Relaxed structures: amorphous SiO2/HfO2 with an oxide layer of 75% Yb and 25% Dy

Each slab has the added oxide between SiO2 below and HfO2 above. Learned potentials melted, quenched and relaxed it. DFT then relaxed only its middle, for up to 12 steps.

A slab (Dy2Hf24O108Si24Yb6), relaxed in r2SCAN:
164
Lattice="10.5 0 0 0 10.5 0 0 0 29" pbc="T T F"
O 2.17 0.05 5.122
O 4.675 0.869 5.147
O 9.89 1.242 5.081
O 7.197 1.579 5.324
O 4.207 8.718 5.483
O 5.341 3.475 5.602
Si 0.76 0.581 5.774
Si 3.661 10.243 5.752
Si 5.706 1.906 5.867
O 4.379 6.017 5.861
O 2.787 3.875 5.964
Si 8.631 1.666 6.074
Si 4.265 4.461 6.316
Si 4.683 7.5 6.474
O 0.191 9.733 6.481
O 0.354 4.46 6.632
O 1.183 1.843 6.7
O 8.65 3.185 6.663
O 6.298 7.531 6.735
Si 1.56 3.396 6.911
O 8.454 5.859 7.038
O 8.646 0.603 7.317
Si 9.352 4.511 7.267
O 3.704 10.429 7.377
O 5.608 1.663 7.484
Si 7.62 7.162 7.622
O 8.622 8.437 7.619
Si 9.533 9.768 7.624
O 3.813 7.754 7.83
O 4.452 4.374 7.94
Si 4.726 0.668 8.407
O 2.054 3.38 8.456
O 9.582 4.357 8.863
Si 3.617 3.373 9.002
O 7.505 6.543 9.133
O 1.611 8.086 9.114
O 3.895 1.776 9.224
O 10.097 9.607 9.155
Si 3.147 7.659 9.299
O 5.628 10.141 9.255
Si 8.839 5.681 9.695
O 3.126 6.19 9.949
O 9.915 6.877 9.948
Si 0.246 8.309 9.93
O 3.87 8.634 10.412
O 3.984 3.885 10.48
Si 5.243 9.499 10.706
O 8.091 5.11 11.019
Si 3.667 5.288 11.219
O 6.296 8.571 11.435
O 0.582 8.694 11.445
O 4.831 0.308 11.602
O 9.806 3.372 11.922
O 4.865 6.083 11.967
Si 8.304 3.891 12.138
O 2.476 4.949 12.268
O 7.162 2.839 12.464
Yb 7.278 7.022 12.486
Yb 1.093 3.567 12.852
Si 0.218 8.415 13.043
O 9.182 7.932 13.097
Si 4.689 0.539 13.191
Dy 3.971 7.584 13.304
O 8.278 5.018 13.413
O 3.277 10.155 13.466
O 1.442 7.422 13.63
O 0.614 9.878 13.78
O 4.58 1.976 13.947
O 6.071 10.492 13.857
O 1.787 1.863 13.966
Si 1.887 0.282 14.186
O 6.048 7.315 14.173
O 0.226 4.747 14.437
Yb 6.843 2.108 14.476
Si 9.145 4.363 14.669
O 8.824 2.838 14.799
O 3.504 6.236 14.865
Hf 1.542 6.21 15.357
O 4.447 8.801 15.57
Yb 6.537 9.32 15.592
Yb 3.722 3.035 15.679
O 2.333 0.079 15.801
O 5.563 4.056 15.803
O 10.237 7.095 15.786
Yb 5.332 6.15 15.949
O 8.483 5.121 15.969
O 7.168 0.73 16.189
O 2.208 4.401 16.225
O 7.573 7.592 16.327
Si 3.124 9.232 16.345
Si 8.887 6.641 16.43
O 2.143 7.947 16.434
O 3.447 2.435 17.77
O 3.43 9.603 17.909
O 8.719 2.417 17.98
O 3.497 6.083 18.021
O 8.85 6.37 18.03
O 6.08 9.395 17.998
Dy 7.4 4.171 18.099
O 0.964 6.022 18.128
O 6.145 6.192 18.055
O 8.615 9.506 18.124
Hf 7.493 0.831 18.239
O 6.134 2.404 18.184
O 0.968 2.527 18.207
Hf 2.152 4.284 18.314
O 0.993 9.558 18.325
Hf 2.09 0.829 18.503
Hf 2.146 7.707 18.541
Hf 7.45 7.891 18.576
Hf 4.802 2.522 19.614
Hf 9.97 2.562 19.603
Hf 4.808 5.995 19.614
Hf 4.833 9.565 19.627
O 3.635 4.212 19.705
O 8.921 4.343 19.694
Hf 10.065 6.01 19.694
Hf 9.971 9.569 19.671
O 3.618 0.784 19.798
O 8.906 0.803 19.849
O 3.662 7.849 19.836
O 6.17 0.673 20.045
O 6.104 4.313 20.044
O 8.882 7.795 20.016
O 0.912 0.836 20.124
O 0.928 4.333 20.073
O 0.902 7.712 20.123
O 6.137 7.82 20.121
O 5.014 2.533 21.749
O 10.265 2.527 21.745
O 10.259 6.037 21.745
O 5.005 9.54 21.75
O 10.256 9.537 21.743
O 5.007 6.042 21.753
O 2.293 2.534 21.937
O 7.542 2.535 21.937
O 2.285 6.036 21.944
O 7.534 6.037 21.947
O 2.283 9.538 21.944
O 7.533 9.536 21.945
Hf 1.171 0.786 22.229
Hf 6.421 0.787 22.232
Hf 1.176 4.282 22.228
Hf 6.425 4.284 22.233
Hf 1.17 7.787 22.23
Hf 6.419 7.788 22.238
Hf 3.758 2.534 23.331
Hf 9.01 2.532 23.328
Hf 3.756 6.037 23.335
Hf 9.009 6.035 23.33
Hf 3.754 9.538 23.334
Hf 9.006 9.535 23.33
O 5.049 0.787 23.706
O 10.299 0.781 23.703
O 5.053 4.285 23.702
O 10.304 4.281 23.696
O 5.048 7.792 23.71
O 10.3 7.787 23.7
O 2.607 0.79 23.759
O 7.859 0.788 23.758
O 2.613 4.284 23.757
O 7.865 4.283 23.758
O 2.607 7.787 23.757
O 7.86 7.786 23.76

A slab (Dy2Hf24O108Si24Yb6), relaxed in r2SCAN:
164
Lattice="10.5 0 0 0 10.5 0 0 0 29" pbc="T T F"
O 2.688 8.373 5.209
O 5.634 8.903 5.249
O 8.114 7.74 5.306
O 8.917 5.226 5.542
O 0.233 7.231 5.531
O 9.83 2.774 5.754
O 2.514 5.866 5.879
Si 4.132 8.754 5.911
O 1.936 1.716 6.03
O 7.098 3.295 5.958
Si 9.237 6.753 5.969
Si 1.753 7.309 6.057
Si 7.04 8.724 6.053
O 4.581 2.198 6.219
O 4.945 4.82 6.2
Si 8.638 3.799 6.255
O 7.721 10.191 6.272
O 3.812 10.216 6.519
O 10.269 0.332 6.625
Si 0.407 1.832 6.581
Si 5.612 3.394 6.623
Si 3.354 1.25 6.731
Si 3.883 5.871 6.774
O 4.424 7.41 6.799
Si 8.854 0.055 7.385
O 9.16 6.843 7.592
O 6.888 8.104 7.575
O 1.863 7.658 7.676
O 8.757 3.938 7.882
O 0.353 2.418 8.119
O 8.46 1.379 8.235
O 5.71 3.415 8.227
O 3.043 1.366 8.299
O 3.432 5.638 8.329
Si 8.254 7.881 8.447
O 9.001 9.326 8.429
Si 9.342 2.672 8.713
Si 2.546 6.866 8.954
Si 1.886 1.714 9.368
O 3.572 7.969 9.523
Si 5.906 3.826 9.792
O 8.109 7.368 9.921
O 2.122 3.167 9.96
O 6.697 5.218 10.102
O 1.614 6.357 10.192
O 1.385 0.611 10.331
O 9.314 2.86 10.292
O 6.72 2.559 10.355
O 4.513 3.982 10.579
Si 7.006 6.641 10.836
O 5.74 7.596 10.932
Si 4.207 8.099 11.017
Si 3.124 3.482 11.215
Si 8.037 2.439 11.304
O 4.024 9.573 11.535
Si 2.034 6.206 11.814
O 8.227 0.972 11.868
O 3.428 7.02 11.95
O 3.375 2.157 12.115
O 2.412 4.627 12.074
Yb 2.415 0.118 12.293
O 7.718 6.643 12.29
O 7.802 3.541 12.465
O 0.999 6.631 12.932
O 0.82 10.264 13.604
Yb 7.931 0.286 13.784
Si 7.541 7.227 13.789
Yb 4.412 2.005 14.032
O 3.618 0.194 14.099
O 6.96 8.71 14.136
Hf 8.057 4.025 14.355
O 6.642 5.982 14.445
O 8.916 7.17 14.63
O 9.857 4.626 14.723
O 6.208 1.084 14.751
O 8.786 2.171 14.794
Yb 0.434 6.509 14.926
O 2.63 2.773 14.961
O 4.404 4.727 14.972
O 4.523 7.447 14.989
Si 0.415 10.001 15.132
O 9.281 9.903 15.152
Yb 0.347 2.879 15.404
Si 5.253 6.107 15.399
Dy 4.792 9.519 15.525
O 6.833 3.794 15.844
Si 3.137 4.091 15.755
O 1.817 5.009 15.802
O 0.945 8.591 15.831
O 0.843 0.809 16.05
Dy 8.198 8.421 16.43
Yb 7.238 1.75 16.633
O 5.675 6.1 16.967
O 6.593 9.924 16.984
O 3.594 8.983 17.239
O 3.424 3.719 17.319
O 3.783 1.072 17.421
O 0.462 6.467 17.42
O 0.806 3.132 17.467
O 8.635 3.155 17.521
O 8.248 6.428 17.573
Hf 1.861 1.369 17.798
O 3.045 6.453 17.836
Hf 1.8 8.084 17.778
O 8.972 9.872 17.823
Hf 6.998 4.676 17.859
O 6.084 2.82 18.035
Hf 1.736 4.913 18.073
O 1.534 10.015 18.381
Hf 7.043 9.913 19.037
Hf 3.958 10.029 19.005
Hf 4.444 2.91 19.105
Hf 9.517 6.519 19.121
O 5.524 8.467 19.15
Hf 9.661 3.062 19.184
O 5.473 4.912 19.236
Hf 4.528 6.708 19.155
O 5.551 0.692 19.342
O 0.34 1.444 19.292
O 0.305 8.096 19.289
O 0.199 4.807 19.383
Hf 10.142 10.038 19.369
O 8.193 4.704 19.605
O 8.27 1.015 19.653
O 2.981 1.39 19.657
O 2.934 4.496 19.65
O 2.997 8.197 19.661
O 8.214 8.286 19.696
O 4.165 2.963 21.272
O 9.416 2.955 21.274
O 4.171 6.455 21.272
O 9.42 6.458 21.271
O 4.17 9.953 21.274
O 9.419 9.955 21.273
O 1.64 2.956 21.469
O 6.89 2.957 21.468
O 1.646 6.458 21.463
O 6.895 6.458 21.471
O 1.643 9.957 21.469
O 6.893 9.956 21.465
Hf 2.756 1.207 21.758
Hf 8.007 1.207 21.758
Hf 2.759 4.708 21.756
Hf 8.007 4.707 21.757
Hf 2.762 8.208 21.758
Hf 8.011 8.207 21.759
Hf 0.17 2.955 22.858
Hf 5.419 2.957 22.855
Hf 0.177 6.456 22.853
Hf 5.424 6.456 22.857
Hf 0.174 9.954 22.857
Hf 5.427 9.955 22.856
O 4.13 1.212 23.227
O 9.379 1.207 23.23
O 4.127 4.71 23.232
O 9.38 4.71 23.228
O 4.135 8.206 23.232
O 9.386 8.208 23.231
O 1.32 1.206 23.285
O 6.57 1.205 23.281
O 1.32 4.707 23.279
O 6.569 4.705 23.282
O 1.326 8.205 23.28
O 6.576 8.208 23.283

A slab (Dy2Hf24O108Si24Yb6), relaxed in r2SCAN:
164
Lattice="10.5 0 0 0 10.5 0 0 0 29" pbc="T T F"
O 8.064 9.692 5.146
O 6.904 7.275 5.388
O 8.141 2.042 5.588
O 1.685 6.778 5.657
O 9.667 7.594 5.662
O 1.143 9.414 5.651
O 4.306 6.373 5.784
Si 8.178 8.204 5.852
O 1.596 1.596 5.965
O 2.412 4.269 6.026
Si 8.206 0.493 6.141
Si 0.683 7.931 6.185
O 10.346 3.455 6.34
Si 2.838 5.842 6.311
Si 5.647 7.048 6.44
Si 0.858 0.258 6.533
Si 1.409 3.101 6.598
O 9.749 0.4 6.655
Si 8.802 3.103 6.664
O 8.108 4.556 6.839
O 6.993 0.261 7.236
O 5.395 8.51 7.169
O 7.948 8.412 7.472
O 6.148 6.028 7.588
O 0.767 7.976 7.816
O 2.857 6.079 7.905
Si 6.639 9.309 7.905
O 8.52 2.298 8.061
O 1.36 10.481 8.056
O 1.627 2.932 8.185
Si 7.375 5.182 8.156
Si 0.899 9.18 8.906
O 6.852 3.969 9.09
O 8.344 6.043 9.16
Si 2.886 5.454 9.422
O 6.243 9.616 9.418
Si 8.184 3 9.488
Si 0.947 3.428 9.609
O 10.104 9.693 9.686
O 9.774 3.359 9.847
O 3.775 4.189 9.85
O 1.329 4.993 9.774
O 2.102 8.924 9.954
O 3.328 6.66 10.398
O 6.365 7.224 10.413
Si 7.801 6.491 10.635
O 7.873 2.026 10.804
O 1.462 2.405 10.76
Si 5.966 8.75 10.759
Dy 10.165 0.847 10.987
Si 2.994 8.102 10.992
O 4.423 8.874 11.237
O 7.408 5.124 11.416
O 8.772 7.416 11.537
Dy 3.608 3.199 11.71
O 7.025 9.298 11.839
O 5.408 1.827 12.003
Si 6.999 2.006 12.243
O 2.131 7.94 12.348
Si 8.485 8.799 12.447
O 9.616 9.914 12.366
O 5.011 4.639 12.821
Si 6.612 4.798 12.781
O 9.936 4.776 13.036
O 10.494 2.071 13.056
O 2.084 4.084 13.066
O 7.281 3.339 13.181
Si 0.533 3.678 13.229
O 7.364 0.884 13.309
O 3.396 0.734 13.588
Hf 5.424 0.383 13.864
O 6.968 5.858 13.938
Si 2.027 7.628 13.918
O 8.378 8.274 13.972
O 5.664 9.088 14.189
Yb 9.057 6.204 14.432
O 3.111 6.507 14.356
O 0.677 6.918 14.515
Si 0.067 1.748 14.707
O 2.31 8.991 14.694
Si 2.634 0.045 14.84
O 0.642 3.299 14.944
Yb 5.017 5.808 14.988
O 1.193 0.719 15.154
Yb 1.773 5.161 15.363
O 9.273 1.369 15.529
O 6.095 0.911 15.688
Yb 7.131 8.769 15.699
Yb 7.417 2.734 15.779
O 8.953 4.459 15.918
O 5.855 4.164 16.047
O 3.593 0.237 16.108
O 5.447 7.489 16.223
O 8.63 7.15 16.365
O 3.441 4.866 16.467
Hf 4.892 0.694 17.503
O 0.566 5.869 17.487
O 8.646 9.522 17.482
O 0.739 2.648 17.629
Hf 9.794 4.123 17.634
O 0.723 9.305 17.617
Yb 9.981 0.729 17.686
O 6.105 2.387 17.721
O 8.607 2.462 17.69
O 6.125 9.496 17.664
Hf 4.741 4.037 17.78
Hf 9.783 7.831 17.753
Hf 4.778 7.907 18.02
O 3.628 2.177 18.173
O 5.438 5.936 18.206
O 2.92 7.401 18.62
O 3.75 9.764 18.575
O 8.427 4.616 18.986
O 3.088 4.427 19.14
Hf 1.971 2.627 19.181
Hf 1.757 5.889 19.212
O 8.371 7.602 19.184
Hf 1.937 9.296 19.168
Hf 7.423 9.565 19.237
Hf 7.329 2.374 19.278
Hf 7.061 5.974 19.333
O 1.081 0.705 19.542
O 8.596 0.686 19.472
O 6.026 0.711 19.665
O 6.001 4.07 19.739
O 0.585 4.2 19.703
O 0.612 7.664 19.692
O 5.912 7.856 19.738
O 1.86 2.458 21.341
O 7.115 2.454 21.349
O 7.115 5.948 21.345
O 1.864 5.953 21.34
O 1.86 9.451 21.34
O 7.109 9.457 21.347
O 4.585 2.454 21.534
O 9.836 2.458 21.545
O 4.588 5.954 21.542
O 9.836 5.957 21.537
O 4.583 9.456 21.542
O 9.829 9.454 21.532
Hf 0.445 0.704 21.821
Hf 5.7 0.706 21.832
Hf 0.451 4.208 21.826
Hf 5.702 4.203 21.828
Hf 0.449 7.707 21.822
Hf 5.698 7.705 21.829
Hf 3.112 2.453 22.925
Hf 8.363 2.455 22.935
Hf 3.112 5.953 22.928
Hf 8.365 5.954 22.93
Hf 3.109 9.454 22.927
Hf 8.363 9.453 22.929
O 1.813 0.704 23.293
O 7.066 0.708 23.308
O 9.508 0.7 23.349
O 1.814 4.209 23.303
O 4.256 4.2 23.348
O 7.066 4.204 23.307
O 1.816 7.706 23.297
O 7.069 7.704 23.299
O 4.254 0.708 23.353
O 9.51 4.209 23.354
O 4.258 7.703 23.353
O 9.511 7.707 23.35

A slab (Dy2Hf24O108Si24Yb6), relaxed in r2SCAN:
164
Lattice="10.5 0 0 0 10.5 0 0 0 29" pbc="T T F"
O 3.106 8.949 5.209
O 0.48 10.253 5.238
O 5.95 8.423 5.36
O 4.925 0.256 5.689
O 8.492 9.428 5.797
O 8.967 1.576 5.938
Si 4.584 9.181 5.887
Si 1.683 9.349 5.932
O 7.892 6.78 6.035
Si 9.61 0.079 6.116
Si 7.364 8.308 6.204
O 0.907 7.991 6.325
O 6.48 2.259 6.452
O 8.209 4.13 6.628
O 10.202 5.732 6.748
Si 5.309 1.259 6.894
Si 8.014 2.541 6.86
Si 8.597 5.654 6.979
O 2.145 10.183 7.244
O 3.987 2.076 7.262
Si 0.682 6.831 7.404
O 4.511 8.769 7.481
O 10.131 0.107 7.674
O 2.105 6.207 7.775
O 7.072 8.589 7.787
Si 1.116 0.447 8.237
O 5.833 0.377 8.156
O 1.533 2.036 8.222
O 8.243 2.182 8.432
Si 5.747 9.278 8.426
Si 3.064 2.583 8.46
O 3.358 4.165 8.528
O 8.265 6.064 8.529
O 0.012 7.313 8.808
Si 2.675 5.5 9.095
Si 9.228 6.733 9.597
O 3.745 6.44 9.809
O 1.228 10.388 9.764
O 8.269 10.47 9.811
Si 8.187 1.596 9.938
O 3.532 1.994 9.862
O 5.584 8.94 10.055
O 1.534 5.157 10.225
O 8.55 7.923 10.408
O 9.502 5.461 10.556
O 6.901 2.149 10.677
O 9.477 1.856 11.025
Si 8.618 9.423 10.983
Si 3.67 2.709 11.275
Si 1.124 9.771 11.281
O 1.754 8.296 11.4
Yb 3.571 7.365 11.577
O 4.606 3.949 11.707
Si 5.904 8.936 11.693
O 10.029 9.694 11.702
O 2.192 3.257 11.843
Si 1.678 4.801 11.784
O 7.358 9.52 12.039
O 4.401 1.546 12.099
Si 9.252 5.128 12.089
O 5.88 7.32 12.222
O 1.884 0.18 12.403
Yb 6.379 2.889 12.503
O 8.593 3.708 12.464
O 4.565 9.395 12.486
Si 9.261 2.156 12.618
O 8.218 6.207 12.608
O 0.297 5.087 12.677
O 2.671 5.741 12.667
Si 6.76 6.399 13.31
O 7.955 1.526 13.405
Hf 3.442 0.538 13.505
O 5.969 5.038 13.638
O 10.286 2.077 13.847
Yb 3.877 3.995 13.978
O 5.312 2.114 14.259
O 2.672 2.249 14.306
O 7.261 7.271 14.6
Dy 0.957 6.441 14.721
O 2.928 5.396 15.19
O 9.483 5.756 15.202
O 10.029 8.147 15.167
Hf 8.726 1.685 15.381
Si 8.691 7.15 15.415
O 2.957 10.329 15.378
Yb 1.308 1.544 15.786
Si 5.886 2.084 15.774
O 9.996 0.231 15.872
O 7.2 3.109 15.863
O 6.773 0.71 16.079
O 10.078 2.867 16.339
O 4.666 8.007 16.381
O 1.911 7.659 16.489
O 4.673 2.834 16.591
Hf 3.538 6.381 16.776
O 8.287 7.805 16.851
Hf 3.272 9.316 17.044
Hf 10.168 9.048 17.099
Yb 6.709 9.237 17.571
O 1.865 2.372 17.708
O 1.425 10.112 17.713
O 2.134 5.082 17.782
O 4.983 5.277 17.767
O 4.813 10.328 17.824
Yb 6.809 3.947 17.891
O 8.665 5.098 17.888
O 8.673 10.057 17.985
Hf 10.101 3.603 18.206
O 8.348 2.527 18.428
Hf 3.521 3.536 18.352
O 3.565 7.443 18.712
O 10.196 7.589 18.705
O 5.474 2.712 18.953
O 6.769 7.582 19.072
Hf 8.601 6.438 19.318
Hf 1.607 0.933 19.408
Dy 1.57 6.508 19.365
Hf 4.926 0.926 19.536
Hf 8.772 0.869 19.494
Hf 5.165 6.382 19.524
O 10.483 2.191 19.551
O 6.823 0.045 19.816
O 3.221 2.175 19.762
O 10.303 5.074 19.838
O 6.844 5.125 19.879
O 3.537 4.981 19.952
O 3.253 10.198 19.953
O 10.415 10.251 19.989
O 1.602 0.958 21.559
O 5.103 0.957 21.563
O 8.603 0.959 21.562
O 1.604 6.21 21.568
O 5.103 6.205 21.565
O 8.607 6.21 21.565
O 1.607 3.682 21.758
O 5.105 3.679 21.759
O 8.606 3.682 21.762
O 1.606 8.93 21.761
O 5.106 8.929 21.757
O 8.605 8.93 21.759
Hf 3.356 4.796 22.048
Hf 6.856 4.794 22.047
Hf 10.356 4.797 22.05
Hf 3.357 10.043 22.043
Hf 6.857 10.045 22.046
Hf 10.355 10.045 22.044
Hf 1.606 2.207 23.145
Hf 5.105 2.207 23.148
Hf 8.605 2.207 23.148
Hf 5.105 7.458 23.149
Hf 8.605 7.459 23.15
Hf 1.605 7.46 23.153
O 3.355 0.911 23.513
O 6.856 0.911 23.52
O 10.355 0.912 23.515
O 3.357 6.162 23.521
O 6.856 6.162 23.518
O 10.354 6.164 23.524
O 3.355 3.353 23.573
O 6.854 3.353 23.574
O 10.358 3.353 23.572
O 3.357 8.604 23.573
O 6.854 8.604 23.573
O 10.355 8.606 23.572

A slab (Dy2Hf24O108Si24Yb6), relaxed in r2SCAN:
164
Lattice="10.5 0 0 0 10.5 0 0 0 29" pbc="T T F"
O 5.563 3.87 5.134
O 8.309 4.967 5.149
O 2.836 3.386 5.369
O 0.028 6.51 5.408
O 0.514 9.245 5.524
O 0.252 3.848 5.632
O 1.137 1.319 5.826
Si 7.028 4.199 5.836
Si 9.777 5.136 5.87
O 6.629 0.207 6.029
O 9.182 0.542 6.048
O 7.637 2.713 6.045
Si 4.324 3.213 6.011
O 4.456 1.588 6.139
Si 1.472 2.885 6.105
Si 0.607 7.782 6.238
O 4.326 9.26 6.188
Si 0.201 0.11 6.359
Si 7.81 1.194 6.544
Si 5.103 0.162 6.581
O 2.194 7.564 6.556
O 6.644 5.121 7.131
Si 3.623 8.075 7.127
O 4.559 6.758 7.341
O 4.365 4.037 7.433
O 9.522 5.233 7.458
O 10.154 7.907 7.562
O 1.792 2.909 7.697
Si 5.218 5.362 7.9
O 0.399 10.289 7.981
O 7.838 1.337 8.146
O 5.194 0.178 8.188
O 3.38 8.829 8.553
Si 9.534 4.346 8.803
Si 10.381 8.952 8.794
O 10.199 2.626 8.897
Si 1.704 2.363 9.191
Si 3.89 10.294 9.182
O 2.666 1.024 9.275
Si 8.601 2.117 9.303
O 8.119 3.685 9.265
O 5.473 5.467 9.46
O 9.041 9.384 9.577
O 0.912 8.145 9.766
O 10.355 5.13 9.871
O 3.251 6.598 10.089
O 1.727 3.408 10.403
O 8.563 1.274 10.631
Si 4.739 6.276 10.673
O 4.445 10.12 10.67
Si 1.962 7.353 10.796
Si 8.461 10.15 10.904
O 5.488 7.673 10.96
Si 0.73 4.601 11.173
O 6.944 9.789 11.208
O 1.361 6.034 11.568
Si 5.476 9.177 11.569
O 2.474 8.475 11.785
O 4.859 5.28 11.932
O 9.454 9.896 12.13
O 10.37 3.938 12.302
O 8.383 7.644 13.097
O 5.123 9.217 13.128
Si 5.699 4.782 13.241
O 7.326 4.871 13.198
Yb 2.018 9.702 13.349
O 1.451 1.214 13.449
Si 9.196 8.968 13.471
O 5.319 3.268 13.661
Yb 9.154 3.94 14.02
O 0.244 8.683 13.967
O 9.482 1.757 14.33
O 5.362 5.843 14.465
Si 0.601 1.841 14.64
Yb 7.437 6.655 14.646
O 8.364 9.685 14.645
O 1.987 6.325 14.912
O 9.196 5.708 15.114
Yb 5.38 9.327 15.219
O 3.099 10.076 15.202
O 6.131 0.775 15.348
O 0.633 3.335 15.279
Hf 5.63 2.653 15.508
Yb 0.257 7.067 15.513
Yb 8.282 0.887 15.79
O 7.501 3.144 15.911
Dy 3.649 5.883 15.935
O 0.916 0.917 16.036
O 4.135 3.665 16.263
O 6.99 8.054 16.322
Si 1.967 10.199 16.351
O 4.216 7.993 16.466
O 1.092 8.852 16.573
O 9.033 1.761 17.642
Dy 0.558 3.155 17.567
O 10.116 6.891 17.692
O 5.757 2.189 17.83
O 2.577 5.001 17.863
O 5.812 9.992 17.9
O 2.625 10.32 17.851
O 9.266 4.393 17.976
O 5.979 4.73 18
O 2.505 2.357 18.067
Hf 7.606 3.303 18.146
O 9.202 9.567 18.098
Hf 7.354 8.596 18.215
Hf 4.105 3.496 18.297
Hf 4.094 8.78 18.266
Hf 0.533 8.455 18.53
O 2.508 7.687 18.75
O 5.488 7.609 18.988
O 7.844 6.992 19.297
Hf 9.283 0.68 19.447
O 0.469 1.795 19.422
Hf 9.484 5.787 19.414
Hf 5.817 0.836 19.513
Hf 2.354 1.001 19.564
Hf 2.177 5.894 19.602
Hf 6.095 5.857 19.608
O 7.58 1.911 19.672
O 4.172 2.049 19.857
O 0.672 4.567 19.926
O 7.673 4.566 20.002
O 4.125 4.914 19.958
O 0.471 7.09 20.019
O 0.631 9.899 19.972
O 7.469 9.877 19.966
O 4.078 9.985 19.986
O 2.351 0.561 21.636
O 5.856 0.559 21.636
O 9.354 0.563 21.637
O 2.36 5.812 21.65
O 5.859 5.811 21.65
O 9.361 5.816 21.656
O 2.355 3.285 21.841
O 5.858 3.284 21.838
O 9.357 3.288 21.844
O 2.359 8.532 21.833
O 5.857 8.53 21.834
O 9.358 8.534 21.842
Hf 0.608 4.402 22.137
Hf 4.107 4.4 22.13
Hf 7.607 4.402 22.135
Hf 0.609 9.65 22.118
Hf 4.108 9.648 22.116
Hf 7.606 9.648 22.12
Hf 2.354 1.81 23.224
Hf 5.855 1.81 23.223
Hf 9.354 1.81 23.226
Hf 2.361 7.065 23.231
Hf 5.858 7.064 23.232
Hf 9.36 7.067 23.238
O 0.603 0.515 23.593
O 4.106 0.517 23.588
O 7.604 0.515 23.592
O 0.615 5.769 23.613
O 4.111 5.768 23.605
O 7.608 5.769 23.61
O 0.605 2.956 23.659
O 4.105 2.958 23.653
O 7.604 2.957 23.657
O 0.612 8.213 23.652
O 4.109 8.213 23.652
O 7.606 8.211 23.653

A slab (Dy2Hf24O108Si24Yb6), relaxed in r2SCAN:
164
Lattice="10.5 0 0 0 10.5 0 0 0 29" pbc="T T F"
O 8.124 0.929 5.154
O 7.974 6.078 5.298
O 0.269 1.223 5.426
O 9.106 3.44 5.355
O 7.489 8.835 5.372
O 5.513 0.102 5.468
Si 9.298 1.867 5.793
Si 7.098 10.354 5.816
O 2.879 0.58 5.967
O 4.642 2.486 6.059
Si 8.251 4.642 6.077
O 5.643 7.14 6.092
Si 7.268 7.373 6.052
O 1.047 9.253 6.231
Si 1.318 0.357 6.347
O 6.774 4.021 6.277
O 4.247 4.987 6.314
Si 4.408 0.924 6.351
O 2.831 7.26 6.411
Si 5.257 3.793 6.746
Si 4.265 6.544 6.734
Si 1.547 7.996 7.137
O 7.22 0.104 7.428
O 9.171 1.807 7.413
O 0.276 7.023 7.42
O 9.016 5.047 7.466
O 8.074 7.434 7.485
O 4.71 0.629 7.941
O 1.049 0.831 7.884
Si 9.333 6.546 8.04
O 5.75 8.758 8.245
O 5.366 3.629 8.358
O 4.401 6.579 8.356
O 2.059 8.61 8.545
Si 6.03 10.327 8.482
Si 10.263 1.562 8.565
O 2.837 3.448 8.918
O 0.263 3.063 8.957
Si 5.146 7.647 9.274
Si 4.325 3.34 9.57
Si 1.462 3.81 9.704
O 9.572 6.616 9.663
O 1.342 5.416 9.81
O 9.595 0.839 9.855
O 6.412 0.106 9.992
Si 2.472 8.719 10.102
O 6.371 7.089 10.151
O 4.234 1.907 10.329
O 3.993 8.174 10.287
Si 0.425 6.493 10.64
O 2.677 10.239 10.686
O 4.752 4.373 10.751
O 1.246 7.909 10.818
O 8.757 2.999 11.204
O 1.468 3.249 11.225
Si 9.128 1.465 11.31
Si 3.674 0.828 11.383
Si 6.486 10.379 11.59
Si 6.555 7.275 11.767
O 7.871 0.629 12.004
O 0.032 5.942 12.1
O 6.512 8.858 12.084
O 5.033 0.38 12.167
O 10.476 1.261 12.265
Si 5.088 4.774 12.274
Yb 8.689 4.789 12.269
O 7.88 6.655 12.316
O 5.316 6.385 12.389
Si 1.24 2.261 12.467
O 2.717 1.474 12.566
O 6.33 3.969 12.942
O 2.733 7.337 13.145
O 3.712 4.607 13.175
O 1.188 3.005 13.885
Si 3.235 6.035 13.887
O 8.785 4.051 14.212
Yb 0.922 7.74 14.264
Hf 7.052 3.119 14.71
Dy 3.276 2.38 14.808
O 1.908 5.695 14.828
O 5.418 1.899 15
O 4.362 6.227 15.08
O 10.009 9.291 15.144
Yb 0.162 4.453 15.162
O 6.943 7.952 15.222
O 9.954 6.565 15.3
O 7.984 1.493 15.443
O 2.648 0.531 15.61
Hf 8.735 7.982 16.022
O 2.177 8.134 15.976
O 6.417 4.341 16.184
Hf 6.029 6.499 16.206
Dy 6.317 0.301 16.277
Yb 9.752 0.675 16.403
O 10.287 2.911 16.493
O 2.891 3.645 16.489
Yb 2.877 6.289 16.772
Hf 2.67 9.729 16.987
O 8.223 9.666 17.2
O 7.765 6.616 17.344
O 4.881 7.435 17.463
O 0.911 10.302 17.645
O 4.536 10.26 17.56
O 1.131 5.176 17.85
O 6.327 1.661 17.974
O 4.511 5.081 17.959
Hf 6.095 3.615 18.139
O 8.069 4.088 18.337
Hf 9.975 3.357 18.36
Hf 2.797 3.722 18.452
O 9.565 1.485 18.558
O 2.651 7.346 18.832
O 1.306 2.595 19.08
O 4.356 2.671 19.073
O 9.645 7.324 19.161
Hf 4.756 0.709 19.325
Hf 8.096 5.95 19.318
Yb 8.059 9.159 19.31
Hf 0.814 0.646 19.444
Hf 4.753 6.55 19.399
Hf 0.97 6.404 19.481
O 6.611 7.391 19.596
O 2.822 10.482 19.708
O 6.198 4.904 19.834
O 9.921 4.874 19.918
O 2.764 5.068 19.972
O 9.895 9.91 20.029
O 6.278 10.135 19.951
O 1.066 0.915 21.557
O 4.566 0.922 21.554
O 8.066 0.923 21.556
O 1.07 6.165 21.561
O 4.567 6.174 21.558
O 8.066 6.175 21.561
O 8.07 3.649 21.749
O 1.067 8.889 21.742
O 1.069 3.639 21.751
O 4.567 3.648 21.754
O 4.568 8.896 21.756
O 8.066 8.896 21.754
Hf 2.817 4.761 22.044
Hf 6.318 4.765 22.039
Hf 9.821 4.763 22.043
Hf 2.816 10.01 22.035
Hf 6.316 10.013 22.041
Hf 9.818 10.012 22.036
Hf 1.067 2.172 23.142
Hf 4.566 2.175 23.14
Hf 8.067 2.179 23.138
Hf 1.067 7.427 23.14
Hf 4.566 7.425 23.145
Hf 8.066 7.428 23.145
O 2.816 0.88 23.507
O 6.314 0.885 23.51
O 9.816 0.882 23.509
O 2.82 6.132 23.515
O 6.315 6.134 23.513
O 9.817 6.134 23.514
O 2.815 3.321 23.572
O 6.319 3.325 23.564
O 9.817 3.324 23.569
O 2.812 8.574 23.566
O 6.317 8.576 23.573
O 9.821 8.576 23.565
